Relaxed point defects in C (Fd-3m)

Each is one defect in a periodic cell, named by the atoms that it adds and removes. Nearby atoms may have rearranged, and its site needn't be the most stable one. Unless it was free, the lattice is the bulk crystal's, which may come from another functional.

Ga in place of one C atom (C127Ga, charge -1), loosely relaxed in r2SCAN:
128
Lattice="7.1207 -7.1207 0 7.1207 0 7.1207 0 -7.1207 7.1207" pbc="T T T"
C 4.874 -3.983 1.329
C 3.137 -2.246 1.329
C 6.54 -5.649 1.47
C 1.471 -0.58 1.47
C 3.996 -4.893 2.227
C 2.226 -3.122 2.227
C 7.589 -8.486 2.255
C 5.752 -6.651 2.256
C 6.678 -7.563 3.117
C 4.874 -5.79 3.136
C 8.454 -5.787 3.119
C 3.114 -4.006 3.113
C 6.681 -3.984 3.136
C 1.33 -2.246 3.136
C 4.897 -2.223 3.113
C 3.137 -0.44 3.135
C 7.569 -10.235 4.004
C 5.786 -8.454 4.005
C 9.346 -8.457 4.012
C 4.004 -6.671 4.004
C 7.564 -6.675 4.007
C 2.226 -4.893 3.997
C 5.782 -4.893 4.012
C 4.003 -3.115 4.004
C 6.677 -9.345 4.895
C 4.897 -7.565 4.895
C 8.456 -7.565 4.897
C 3.137 -5.79 4.874
C 6.676 -5.785 4.897
C 10.236 -5.785 4.895
C 1.33 -3.984 4.873
C 4.897 -4.006 4.896
C 8.456 -4.005 4.895
C 3.114 -2.224 4.896
C 6.681 -2.247 4.873
C 4.874 -0.439 4.873
C 7.589 -11.985 5.754
C 5.786 -10.236 5.786
C 9.346 -10.228 5.782
C 4.005 -8.454 5.786
C 7.564 -8.454 5.786
C 11.117 -8.457 5.782
C 2.256 -6.651 5.753
C 5.785 -6.675 5.785
C 9.344 -6.675 5.786
C 4.011 -4.893 5.783
C 7.564 -4.896 5.786
C 5.781 -3.122 5.783
C 1.471 -5.649 6.539
C 6.541 -0.58 6.539
C 6.679 -11.123 6.678
C 4.896 -9.345 6.675
C 8.456 -9.343 6.675
C 3.12 -7.563 6.677
C 6.676 -7.565 6.675
C 10.234 -7.565 6.675
C 4.898 -5.785 6.675
C 8.456 -5.785 6.675
C 12.013 -5.788 6.677
C 3.137 -3.984 6.68
C 6.676 -4.007 6.675
C 10.236 -4.005 6.675
C 4.874 -2.246 6.68
C 8.454 -2.229 6.677
C 9.377 -11.983 7.541
C 12.873 -8.487 7.541
Ga 7.565 -13.796 7.565
C 5.751 -11.983 7.588
C 4.004 -10.236 7.569
C 7.564 -10.233 7.565
C 11.125 -10.235 7.561
C 2.256 -8.488 7.589
C 5.785 -8.455 7.565
C 9.344 -8.454 7.565
C 4.006 -6.675 7.565
C 7.564 -6.675 7.565
C 11.123 -6.675 7.565
C 5.785 -4.896 7.565
C 9.344 -4.896 7.565
C 7.564 -3.117 7.565
C 8.454 -11.122 8.453
C 6.676 -9.343 8.455
C 10.236 -9.345 8.454
C 4.898 -7.565 8.455
C 8.456 -7.565 8.455
C 12.013 -7.563 8.452
C 3.119 -5.787 8.453
C 6.676 -5.785 8.455
C 10.234 -5.785 8.455
C 4.897 -4.005 8.455
C 8.456 -4.007 8.455
C 6.678 -2.228 8.452
C 11.125 -12.017 9.344
C 5.782 -10.228 9.347
C 9.343 -10.235 9.343
C 12.907 -10.236 9.343
C 4.011 -8.458 9.347
C 7.564 -8.454 9.344
C 11.124 -8.454 9.343
C 5.785 -6.675 9.344
C 9.344 -6.675 9.344
C 7.564 -4.896 9.344
C 9.376 -13.82 9.377
C 7.54 -11.982 9.378
C 10.236 -11.126 10.234
C 8.457 -9.345 10.235
C 12.018 -9.344 10.234
C 6.676 -7.565 10.233
C 10.236 -7.565 10.235
C 4.896 -5.785 10.235
C 8.456 -5.785 10.233
C 6.677 -4.005 10.235
C 11.124 -13.8 11.126
C 9.344 -12.017 11.126
C 12.907 -12.017 11.125
C 7.561 -10.235 11.125
C 11.125 -10.235 11.125
C 5.782 -8.458 11.118
C 9.343 -8.453 11.125
C 7.564 -6.675 11.123
C 12.018 -11.127 12.016
C 10.236 -9.344 12.016
C 8.454 -7.563 12.011
C 6.679 -5.788 12.012
C 12.873 -13.819 12.873
C 11.125 -12.017 12.907
C 9.343 -10.236 12.907
C 7.54 -8.489 12.872

Ga in place of one C atom (C127Ga, charge +1), loosely relaxed in r2SCAN:
128
Lattice="7.1207 -7.1207 0 7.1207 0 7.1207 0 -7.1207 7.1207" pbc="T T T"
C 4.868 -3.977 1.341
C 3.141 -2.242 1.34
C 6.498 -5.648 1.475
C 1.471 -0.584 1.486
C 4.002 -4.889 2.231
C 2.233 -3.118 2.232
C 7.594 -8.49 2.268
C 5.759 -6.661 2.257
C 6.682 -7.563 3.127
C 4.868 -5.78 3.144
C 8.461 -5.792 3.123
C 3.113 -4.002 3.119
C 6.663 -3.988 3.133
C 1.333 -2.245 3.144
C 4.897 -2.221 3.118
C 3.142 -0.442 3.142
C 7.574 -10.232 4.009
C 5.79 -8.452 4.011
C 9.353 -8.455 4.017
C 4.011 -6.672 4.007
C 7.57 -6.674 4.012
C 2.233 -4.888 4.001
C 5.79 -4.893 4.014
C 4.012 -3.112 4.009
C 6.679 -9.342 4.9
C 4.9 -7.562 4.9
C 8.458 -7.563 4.903
C 3.142 -5.782 4.876
C 6.68 -5.782 4.902
C 10.235 -5.782 4.899
C 1.333 -3.978 4.874
C 4.897 -4.002 4.899
C 8.459 -4.003 4.9
C 3.112 -2.222 4.899
C 6.663 -2.236 4.884
C 4.868 -0.444 4.874
C 7.594 -11.975 5.75
C 5.79 -10.232 5.789
C 9.353 -10.225 5.786
C 4.013 -8.451 5.79
C 7.569 -8.452 5.79
C 11.123 -8.454 5.787
C 5.792 -6.673 5.79
C 9.347 -6.672 5.79
C 2.273 -6.646 5.753
C 4.022 -4.889 5.786
C 7.569 -4.892 5.79
C 5.789 -3.115 5.791
C 1.471 -5.64 6.531
C 6.5 -0.576 6.541
C 6.682 -11.117 6.678
C 4.901 -9.342 6.68
C 8.458 -9.34 6.678
C 3.127 -7.558 6.682
C 6.68 -7.562 6.68
C 10.231 -7.563 6.679
C 4.905 -5.781 6.679
C 8.457 -5.782 6.679
C 11.999 -5.782 6.68
C 3.141 -3.981 6.678
C 6.68 -4.003 6.68
C 10.235 -4.001 6.68
C 4.868 -2.246 6.676
C 8.462 -2.224 6.69
C 9.393 -11.978 7.547
Ga 7.604 -13.791 7.571
C 5.76 -11.987 7.579
C 4.011 -10.235 7.568
C 7.57 -10.231 7.567
C 11.132 -10.229 7.571
C 2.273 -8.487 7.593
C 5.792 -8.452 7.569
C 9.347 -8.452 7.569
C 12.882 -8.475 7.561
C 4.018 -6.672 7.569
C 7.57 -6.672 7.57
C 11.122 -6.671 7.57
C 5.792 -4.891 7.57
C 9.347 -4.892 7.569
C 7.571 -3.113 7.572
C 8.461 -11.12 8.45
C 6.68 -9.34 8.458
C 10.235 -9.343 8.459
C 4.905 -7.562 8.46
C 8.457 -7.562 8.459
C 11.999 -7.561 8.459
C 3.127 -5.786 8.456
C 6.679 -5.782 8.459
C 10.23 -5.781 8.46
C 4.901 -4.002 8.46
C 8.459 -4.004 8.461
C 6.683 -2.227 8.461
C 11.133 -12.013 9.349
C 5.79 -10.228 9.348
C 9.35 -10.234 9.349
C 12.911 -10.232 9.349
C 7.569 -8.451 9.349
C 5.792 -6.671 9.349
C 9.347 -6.672 9.349
C 7.569 -4.892 9.349
C 9.394 -13.817 9.386
C 7.576 -12.009 9.355
C 4.022 -8.455 9.353
C 11.125 -8.453 9.351
C 10.239 -11.124 10.238
C 8.459 -9.341 10.238
C 12.019 -9.342 10.24
C 6.68 -7.561 10.237
C 10.235 -7.562 10.24
C 4.9 -5.782 10.239
C 8.458 -5.78 10.236
C 6.679 -4.002 10.239
C 11.132 -13.792 11.132
C 9.35 -12.013 11.128
C 12.91 -12.012 11.128
C 7.582 -10.232 11.13
C 11.13 -10.232 11.13
C 5.789 -8.451 11.125
C 9.349 -8.451 11.131
C 7.571 -6.669 11.126
C 12.019 -11.122 12.02
C 10.238 -9.34 12.022
C 8.462 -7.551 12.016
C 6.682 -5.781 12.012
C 12.881 -13.802 12.884
C 11.125 -12.011 12.908
C 9.349 -10.231 12.911
C 7.577 -8.454 12.907

Ga in place of one C atom (C127Ga, charge +3), relaxed in r2SCAN:
128
Lattice="7.1207 -7.1207 0 7.1207 0 7.1207 0 -7.1207 7.1207" pbc="T T T"
C 3.132 -2.249 1.349
C 4.871 -3.978 1.351
C 6.523 -5.627 1.497
C 1.456 -0.611 1.506
C 5.778 -6.673 2.247
C 4.006 -4.895 2.225
C 2.228 -3.126 2.227
C 7.58 -8.499 2.269
C 6.677 -7.568 3.135
C 4.871 -5.772 3.142
C 8.452 -5.788 3.133
C 3.113 -4.005 3.115
C 6.657 -3.979 3.143
C 1.337 -2.257 3.149
C 4.892 -2.224 3.115
C 3.134 -0.456 3.143
C 7.565 -10.235 4.005
C 5.785 -8.458 4.011
C 9.35 -8.459 4.017
C 4.01 -6.68 4.004
C 7.567 -6.677 4.015
C 2.229 -4.892 3.994
C 5.788 -4.894 4.014
C 4.011 -3.115 4.005
C 6.673 -9.343 4.899
C 4.893 -7.565 4.899
C 8.454 -7.566 4.905
C 3.134 -5.774 4.868
C 6.674 -5.787 4.905
C 10.235 -5.786 4.9
C 1.336 -3.973 4.862
C 4.891 -4.007 4.897
C 8.455 -4.008 4.899
C 6.657 -2.252 4.868
C 3.113 -2.226 4.896
C 4.871 -0.459 4.869
C 7.581 -11.973 5.742
C 5.785 -10.231 5.784
C 9.349 -10.225 5.784
C 4.005 -8.455 5.786
C 7.566 -8.453 5.788
C 11.127 -8.455 5.786
C 2.248 -6.663 5.754
C 5.786 -6.676 5.788
C 9.349 -6.675 5.789
C 4.013 -4.894 5.784
C 7.568 -4.898 5.788
C 5.788 -3.123 5.785
C 1.457 -5.619 6.505
C 6.523 -0.604 6.514
C 6.678 -11.108 6.673
C 4.893 -9.342 6.676
C 8.454 -9.338 6.675
C 3.114 -7.56 6.679
C 6.672 -7.564 6.678
C 10.231 -7.565 6.677
C 4.894 -5.786 6.677
C 8.454 -5.787 6.678
C 12.008 -5.788 6.678
C 3.132 -3.981 6.662
C 6.674 -4.013 6.677
C 10.234 -4.008 6.677
C 4.871 -2.252 6.66
C 8.452 -2.241 6.678
Ga 7.591 -13.796 7.565
C 5.779 -11.997 7.566
C 9.367 -11.986 7.558
C 4.01 -10.237 7.558
C 7.567 -10.227 7.565
C 11.13 -10.234 7.574
C 2.246 -8.484 7.573
C 5.786 -8.453 7.565
C 9.349 -8.453 7.566
C 12.9 -8.474 7.565
C 4.007 -6.675 7.566
C 7.567 -6.675 7.566
C 11.129 -6.675 7.566
C 5.786 -4.898 7.567
C 9.349 -4.898 7.565
C 7.567 -3.124 7.567
C 8.452 -11.111 8.453
C 6.674 -9.338 8.454
C 10.234 -9.342 8.455
C 4.894 -7.565 8.455
C 8.454 -7.564 8.454
C 12.008 -7.562 8.453
C 3.114 -5.79 8.452
C 6.672 -5.787 8.454
C 10.231 -5.786 8.455
C 4.893 -4.009 8.456
C 8.454 -4.013 8.456
C 6.678 -2.243 8.458
C 11.125 -12.017 9.346
C 5.789 -10.227 9.347
C 9.349 -10.232 9.347
C 12.906 -10.24 9.348
C 4.013 -8.458 9.348
C 7.568 -8.453 9.343
C 11.129 -8.456 9.347
C 5.786 -6.675 9.343
C 9.349 -6.675 9.343
C 7.566 -4.897 9.343
C 9.368 -13.808 9.377
C 7.569 -11.991 9.373
C 10.233 -11.126 10.236
C 8.455 -9.343 10.232
C 12.015 -9.346 10.236
C 6.674 -7.564 10.227
C 10.235 -7.565 10.232
C 4.893 -5.786 10.232
C 8.454 -5.785 10.227
C 6.673 -4.008 10.233
C 11.13 -13.791 11.128
C 9.35 -12.015 11.131
C 12.905 -12.014 11.121
C 7.581 -10.236 11.126
C 11.127 -10.236 11.126
C 5.788 -8.457 11.117
C 9.349 -8.456 11.122
C 7.567 -6.674 11.116
C 12.015 -11.126 12.016
C 10.233 -9.345 12.016
C 8.452 -7.563 11.999
C 6.677 -5.783 11.997
C 12.898 -13.798 12.885
C 11.129 -12.016 12.905
C 9.35 -10.24 12.905
C 7.569 -8.481 12.88

Ga in place of one C atom (C127Ga, atomic moments summing to 0.8 μB), loosely relaxed in r2SCAN:
128
Lattice="7.1207 -7.1207 0 7.1207 0 7.1207 0 -7.1207 7.1207" pbc="T T T"
C 4.868 -3.981 1.332
C 3.137 -2.245 1.333
C 6.509 -5.65 1.469
C 1.469 -0.584 1.478
C 3.995 -4.892 2.226
C 2.226 -3.121 2.227
C 7.588 -8.489 2.26
C 5.75 -6.661 2.253
C 6.678 -7.564 3.12
C 4.868 -5.786 3.136
C 8.456 -5.791 3.118
C 3.111 -4.004 3.113
C 6.669 -3.988 3.13
C 1.33 -2.246 3.137
C 4.895 -2.223 3.113
C 3.138 -0.442 3.136
C 7.569 -10.234 4.004
C 5.784 -8.454 4.005
C 9.347 -8.457 4.012
C 4.004 -6.672 4.003
C 7.564 -6.675 4.006
C 2.226 -4.891 3.996
C 5.782 -4.894 4.01
C 4.004 -3.114 4.004
C 6.675 -9.344 4.894
C 4.896 -7.564 4.894
C 8.454 -7.565 4.897
C 3.138 -5.786 4.872
C 6.675 -5.785 4.896
C 10.232 -5.784 4.894
C 1.33 -3.981 4.871
C 4.895 -4.004 4.894
C 8.455 -4.004 4.895
C 3.111 -2.223 4.895
C 6.669 -2.239 4.878
C 4.868 -0.441 4.871
C 7.588 -11.979 5.748
C 2.262 -6.649 5.749
C 5.784 -10.234 5.784
C 9.346 -10.227 5.781
C 4.005 -8.453 5.785
C 7.563 -8.454 5.785
C 11.115 -8.456 5.782
C 5.785 -6.674 5.785
C 9.341 -6.674 5.784
C 4.014 -4.891 5.781
C 7.563 -4.894 5.785
C 5.782 -3.119 5.784
C 1.469 -5.642 6.531
C 6.508 -0.576 6.539
C 6.678 -11.12 6.674
C 4.896 -9.344 6.674
C 8.454 -9.342 6.673
C 3.121 -7.561 6.677
C 6.675 -7.564 6.674
C 10.228 -7.564 6.674
C 4.899 -5.784 6.674
C 8.453 -5.784 6.674
C 12.001 -5.784 6.674
C 3.137 -3.982 6.676
C 6.675 -4.006 6.675
C 10.232 -4.003 6.674
C 4.868 -2.246 6.675
C 8.455 -2.226 6.682
C 9.383 -11.98 7.54
Ga 7.589 -13.795 7.563
C 5.75 -11.986 7.577
C 4.004 -10.235 7.565
C 7.564 -10.232 7.563
C 11.124 -10.233 7.563
C 2.262 -8.488 7.588
C 5.785 -8.454 7.564
C 9.341 -8.454 7.564
C 12.87 -8.483 7.551
C 4.009 -6.674 7.564
C 7.563 -6.674 7.564
C 11.117 -6.674 7.564
C 5.785 -4.894 7.565
C 9.341 -4.894 7.564
C 7.563 -3.116 7.566
C 8.456 -11.122 8.447
C 6.675 -9.342 8.453
C 10.232 -9.345 8.454
C 4.899 -7.564 8.455
C 8.453 -7.564 8.454
C 12.001 -7.564 8.454
C 3.121 -5.787 8.452
C 6.675 -5.784 8.454
C 10.229 -5.784 8.454
C 4.896 -4.004 8.454
C 8.454 -4.006 8.455
C 6.678 -2.228 8.455
C 11.126 -12.016 9.343
C 5.782 -10.229 9.344
C 9.342 -10.235 9.343
C 12.905 -10.235 9.344
C 4.014 -8.457 9.347
C 7.563 -8.454 9.343
C 11.12 -8.455 9.345
C 5.785 -6.673 9.344
C 9.341 -6.674 9.344
C 7.563 -4.894 9.344
C 9.383 -13.82 9.38
C 7.558 -11.999 9.36
C 10.234 -11.126 10.233
C 8.455 -9.343 10.233
C 12.015 -9.344 10.234
C 6.675 -7.563 10.232
C 10.233 -7.564 10.234
C 4.896 -5.784 10.234
C 8.454 -5.783 10.231
C 6.675 -4.004 10.234
C 11.124 -13.796 11.126
C 9.343 -12.016 11.124
C 12.905 -12.015 11.123
C 7.568 -10.234 11.124
C 11.123 -10.234 11.124
C 5.782 -8.454 11.118
C 9.343 -8.453 11.125
C 7.563 -6.672 11.122
C 12.015 -11.125 12.015
C 10.234 -9.343 12.016
C 8.455 -7.556 12.011
C 6.678 -5.784 12.009
C 12.87 -13.808 12.875
C 11.12 -12.014 12.904
C 9.343 -10.233 12.906
C 7.557 -8.47 12.888

Ga in place of one C atom (C127Ga, charge +2, atomic moments summing to 0.8 μB), loosely relaxed in r2SCAN:
128
Lattice="7.1207 -7.1207 0 7.1207 0 7.1207 0 -7.1207 7.1207" pbc="T T T"
C 4.871 -3.976 1.348
C 3.137 -2.243 1.346
C 6.516 -5.634 1.489
C 1.464 -0.595 1.497
C 4.005 -4.89 2.23
C 2.232 -3.121 2.232
C 7.589 -8.493 2.271
C 5.771 -6.665 2.254
C 6.681 -7.563 3.133
C 4.871 -5.773 3.144
C 8.458 -5.787 3.13
C 3.114 -4.001 3.119
C 6.661 -3.981 3.141
C 1.336 -2.249 3.148
C 4.895 -2.22 3.118
C 3.139 -0.447 3.144
C 7.571 -10.232 4.009
C 5.789 -8.453 4.012
C 9.353 -8.455 4.019
C 4.012 -6.674 4.007
C 7.571 -6.673 4.016
C 2.232 -4.888 3.999
C 5.791 -4.892 4.016
C 4.013 -3.112 4.009
C 6.678 -9.341 4.901
C 4.898 -7.561 4.901
C 8.458 -7.563 4.905
C 3.138 -5.776 4.875
C 6.679 -5.782 4.905
C 10.237 -5.782 4.901
C 1.336 -3.974 4.87
C 4.895 -4.002 4.9
C 8.459 -4.003 4.902
C 3.114 -2.222 4.9
C 6.661 -2.242 4.878
C 4.871 -0.45 4.873
C 7.588 -11.971 5.747
C 5.789 -10.23 5.788
C 9.353 -10.223 5.786
C 4.011 -8.451 5.79
C 7.57 -8.451 5.791
C 11.126 -8.453 5.788
C 2.262 -6.654 5.755
C 5.791 -6.672 5.791
C 9.35 -6.672 5.791
C 4.019 -4.889 5.787
C 7.571 -4.893 5.791
C 5.791 -3.118 5.789
C 1.464 -5.627 6.521
C 6.516 -0.589 6.529
C 6.682 -11.11 6.678
C 4.899 -9.34 6.68
C 8.458 -9.337 6.679
C 3.122 -7.558 6.683
C 6.678 -7.561 6.68
C 10.232 -7.562 6.68
C 4.901 -5.782 6.68
C 8.457 -5.783 6.681
C 12.006 -5.783 6.681
C 3.137 -3.98 6.672
C 6.679 -4.006 6.681
C 10.237 -4.003 6.68
C 4.871 -2.247 6.67
C 8.458 -2.231 6.685
Ga 7.597 -13.793 7.569
C 5.772 -11.99 7.575
C 9.381 -11.98 7.555
C 4.012 -10.234 7.566
C 7.57 -10.226 7.568
C 11.133 -10.23 7.573
C 2.261 -8.484 7.584
C 5.791 -8.451 7.569
C 9.35 -8.45 7.57
C 12.893 -8.474 7.564
C 4.014 -6.672 7.569
C 7.57 -6.672 7.569
C 11.128 -6.672 7.569
C 5.791 -4.893 7.57
C 9.35 -4.893 7.569
C 7.57 -3.117 7.571
C 8.458 -11.113 8.454
C 6.679 -9.337 8.458
C 10.237 -9.341 8.459
C 4.901 -7.562 8.459
C 8.457 -7.561 8.458
C 12.006 -7.56 8.458
C 3.122 -5.786 8.456
C 6.678 -5.782 8.458
C 10.233 -5.782 8.459
C 4.898 -4.004 8.459
C 8.458 -4.006 8.46
C 6.682 -2.233 8.461
C 11.131 -12.013 9.349
C 5.791 -10.225 9.35
C 9.352 -10.23 9.35
C 7.571 -8.45 9.348
C 5.791 -6.671 9.348
C 9.35 -6.672 9.348
C 7.57 -4.893 9.348
C 9.383 -13.81 9.384
C 7.575 -11.996 9.367
C 12.91 -10.235 9.351
C 4.019 -8.454 9.352
C 11.129 -8.452 9.35
C 10.237 -11.124 10.239
C 8.459 -9.34 10.237
C 12.019 -9.342 10.24
C 6.679 -7.561 10.234
C 10.237 -7.561 10.238
C 4.898 -5.782 10.237
C 8.458 -5.781 10.233
C 6.678 -4.003 10.238
C 11.133 -13.791 11.132
C 9.352 -12.013 11.132
C 12.91 -12.011 11.126
C 7.583 -10.232 11.13
C 11.13 -10.232 11.13
C 5.791 -8.452 11.122
C 9.352 -8.451 11.128
C 7.57 -6.67 11.123
C 12.019 -11.122 12.02
C 10.238 -9.341 12.021
C 8.458 -7.556 12.008
C 6.681 -5.78 12.006
C 12.892 -13.799 12.885
C 11.129 -12.012 12.909
C 9.352 -10.234 12.91
C 7.575 -8.468 12.893

In in place of one C atom (C127In, charge -1), loosely relaxed in r2SCAN:
128
Lattice="7.1207 -7.1207 0 7.1207 0 7.1207 0 -7.1207 7.1207" pbc="T T T"
C 4.865 -3.974 1.326
C 3.147 -2.257 1.326
C 6.475 -5.587 1.533
C 1.537 -0.648 1.536
C 3.993 -4.893 2.226
C 2.227 -3.127 2.226
C 7.597 -8.502 2.269
C 5.739 -6.646 2.269
C 6.68 -7.563 3.12
C 4.865 -5.793 3.144
C 8.455 -5.788 3.121
C 3.114 -4.008 3.111
C 6.684 -3.974 3.144
C 1.329 -2.257 3.144
C 4.898 -2.224 3.111
C 3.147 -0.439 3.144
C 7.571 -10.236 4.003
C 5.787 -8.455 4.004
C 9.348 -8.459 4.014
C 4.005 -6.672 4.002
C 7.565 -6.676 4.008
C 2.227 -4.893 3.992
C 5.781 -4.893 4.014
C 4.004 -3.116 4.003
C 6.677 -9.346 4.893
C 4.897 -7.566 4.893
C 8.457 -7.566 4.897
C 3.147 -5.793 4.862
C 6.677 -5.786 4.897
C 10.237 -5.786 4.894
C 1.329 -3.975 4.862
C 4.898 -4.008 4.895
C 8.458 -4.006 4.894
C 6.684 -2.257 4.862
C 3.114 -2.224 4.895
C 4.865 -0.438 4.862
C 7.597 -11.971 5.737
C 2.271 -6.643 5.736
C 5.787 -10.235 5.785
C 9.348 -10.225 5.78
C 4.006 -8.454 5.785
C 7.565 -8.455 5.784
C 11.114 -8.459 5.78
C 5.786 -6.676 5.784
C 9.344 -6.675 5.785
C 4.016 -4.893 5.78
C 7.566 -4.897 5.785
C 5.782 -3.127 5.78
C 1.537 -5.583 6.47
C 6.476 -0.644 6.474
C 6.679 -11.12 6.676
C 4.897 -9.346 6.673
C 8.457 -9.342 6.673
C 3.124 -7.564 6.676
C 6.677 -7.566 6.674
C 10.233 -7.566 6.673
C 4.901 -5.786 6.673
C 8.457 -5.786 6.674
C 12.01 -5.788 6.676
C 3.147 -3.975 6.68
C 6.676 -4.01 6.673
C 10.237 -4.006 6.673
C 4.865 -2.257 6.681
C 8.455 -2.233 6.676
C 9.393 -11.969 7.53
C 12.859 -8.502 7.533
In 7.572 -13.797 7.564
C 5.738 -11.97 7.594
C 4.005 -10.237 7.567
C 7.565 -10.232 7.564
C 11.125 -10.235 7.56
C 2.272 -8.504 7.597
C 5.786 -8.455 7.563
C 9.344 -8.455 7.564
C 4.01 -6.676 7.563
C 7.565 -6.676 7.563
C 11.121 -6.676 7.563
C 5.786 -4.897 7.564
C 9.344 -4.897 7.563
C 7.565 -3.12 7.563
C 8.455 -11.119 8.451
C 6.676 -9.342 8.454
C 10.237 -9.346 8.453
C 4.901 -7.566 8.454
C 8.457 -7.566 8.453
C 12.011 -7.563 8.451
C 3.124 -5.788 8.451
C 6.677 -5.786 8.453
C 10.233 -5.786 8.454
C 4.897 -4.006 8.454
C 8.457 -4.01 8.453
C 6.68 -2.232 8.451
C 11.127 -12.018 9.342
C 5.781 -10.225 9.347
C 9.344 -10.235 9.342
C 12.908 -10.237 9.342
C 4.016 -8.459 9.347
C 7.566 -8.455 9.342
C 11.125 -8.454 9.342
C 5.786 -6.676 9.342
C 9.344 -6.676 9.342
C 7.565 -4.897 9.342
C 9.392 -13.83 9.391
C 7.533 -11.968 9.392
C 10.237 -11.127 10.233
C 8.458 -9.346 10.233
C 12.019 -9.345 10.233
C 6.676 -7.566 10.229
C 10.237 -7.566 10.233
C 4.897 -5.786 10.233
C 8.457 -5.786 10.229
C 6.677 -4.006 10.233
C 11.125 -13.8 11.124
C 9.344 -12.018 11.125
C 12.908 -12.018 11.123
C 7.563 -10.236 11.124
C 11.126 -10.236 11.124
C 5.781 -8.459 11.113
C 9.344 -8.454 11.122
C 7.565 -6.676 11.119
C 12.019 -11.128 12.015
C 10.236 -9.345 12.015
C 8.454 -7.564 12.006
C 6.679 -5.789 12.007
C 12.859 -13.827 12.858
C 11.124 -12.018 12.905
C 9.344 -10.238 12.906
C 7.533 -8.504 12.856

In in place of one C atom (C127In, charge +1, atomic moments summing to 1.7 μB), loosely relaxed in r2SCAN:
128
Lattice="7.1207 -7.1207 0 7.1207 0 7.1207 0 -7.1207 7.1207" pbc="T T T"
C 4.867 -3.974 1.336
C 3.147 -2.258 1.337
C 6.455 -5.575 1.547
C 1.524 -0.664 1.556
C 3.995 -4.894 2.225
C 2.228 -3.13 2.228
C 7.59 -8.515 2.283
C 5.747 -6.665 2.266
C 6.682 -7.57 3.13
C 4.866 -5.784 3.145
C 8.457 -5.793 3.128
C 3.117 -4.007 3.111
C 6.671 -3.976 3.143
C 4.898 -2.224 3.112
C 3.148 -0.449 3.147
C 1.336 -2.264 3.152
C 7.566 -10.236 4.003
C 5.783 -8.458 4.008
C 9.349 -8.461 4.018
C 4.006 -6.677 4.002
C 7.565 -6.678 4.014
C 2.228 -4.891 3.988
C 5.783 -4.894 4.016
C 4.007 -3.116 4.003
C 6.677 -9.345 4.895
C 4.897 -7.566 4.896
C 8.458 -7.567 4.901
C 3.148 -5.783 4.859
C 6.677 -5.787 4.901
C 10.236 -5.787 4.895
C 1.336 -3.968 4.854
C 4.898 -4.007 4.895
C 8.458 -4.008 4.896
C 6.671 -2.255 4.863
C 3.117 -2.224 4.895
C 4.866 -0.447 4.861
C 7.589 -11.958 5.723
C 2.268 -6.648 5.734
C 5.783 -10.232 5.782
C 9.349 -10.222 5.778
C 4.004 -8.455 5.785
C 7.564 -8.454 5.786
C 11.116 -8.458 5.781
C 5.785 -6.677 5.786
C 9.344 -6.675 5.786
C 4.017 -4.892 5.779
C 7.566 -4.898 5.786
C 5.783 -3.128 5.781
C 1.524 -5.567 6.45
C 6.456 -0.656 6.459
C 6.682 -11.111 6.669
C 4.897 -9.344 6.673
C 8.458 -9.34 6.672
C 3.122 -7.561 6.678
C 6.677 -7.565 6.674
C 10.232 -7.566 6.673
C 4.9 -5.786 6.674
C 8.457 -5.787 6.675
C 12.004 -5.788 6.675
C 3.147 -3.974 6.669
C 6.677 -4.012 6.675
C 10.236 -4.007 6.674
C 4.867 -2.257 6.67
C 8.457 -2.239 6.68
C 9.388 -11.969 7.537
In 7.584 -13.796 7.564
C 5.748 -11.976 7.574
C 4.006 -10.238 7.562
C 7.565 -10.227 7.562
C 11.127 -10.235 7.565
C 2.267 -8.503 7.59
C 5.785 -8.454 7.563
C 9.344 -8.454 7.564
C 12.869 -8.496 7.553
C 4.01 -6.676 7.563
C 7.565 -6.676 7.563
C 11.119 -6.676 7.563
C 5.786 -4.898 7.564
C 9.344 -4.898 7.563
C 7.565 -3.125 7.565
C 8.456 -11.113 8.447
C 3.122 -5.791 8.449
C 6.677 -9.34 8.452
C 10.236 -9.344 8.453
C 4.9 -7.566 8.453
C 8.457 -7.565 8.452
C 12.005 -7.564 8.452
C 6.677 -5.787 8.452
C 10.232 -5.786 8.453
C 4.897 -4.008 8.454
C 8.458 -4.012 8.455
C 6.682 -2.241 8.458
C 11.125 -12.018 9.342
C 5.783 -10.224 9.345
C 9.346 -10.234 9.343
C 12.904 -10.24 9.345
C 4.017 -8.46 9.348
C 7.566 -8.454 9.341
C 11.123 -8.457 9.345
C 5.786 -6.675 9.341
C 9.344 -6.676 9.341
C 7.564 -4.898 9.341
C 9.389 -13.824 9.394
C 7.556 -11.979 9.383
C 10.235 -11.128 10.233
C 8.458 -9.344 10.231
C 12.017 -9.347 10.234
C 6.677 -7.565 10.226
C 10.236 -7.565 10.231
C 4.897 -5.786 10.231
C 8.458 -5.784 10.226
C 6.677 -4.007 10.232
C 11.127 -13.795 11.125
C 9.346 -12.017 11.127
C 12.904 -12.015 11.118
C 7.572 -10.236 11.124
C 11.124 -10.236 11.124
C 5.783 -8.458 11.111
C 9.346 -8.455 11.12
C 7.565 -6.674 11.113
C 12.017 -11.126 12.013
C 10.235 -9.345 12.015
C 8.457 -7.559 11.999
C 6.681 -5.782 11.996
C 12.867 -13.807 12.861
C 11.123 -12.015 12.903
C 9.346 -10.239 12.905
C 7.556 -8.493 12.865
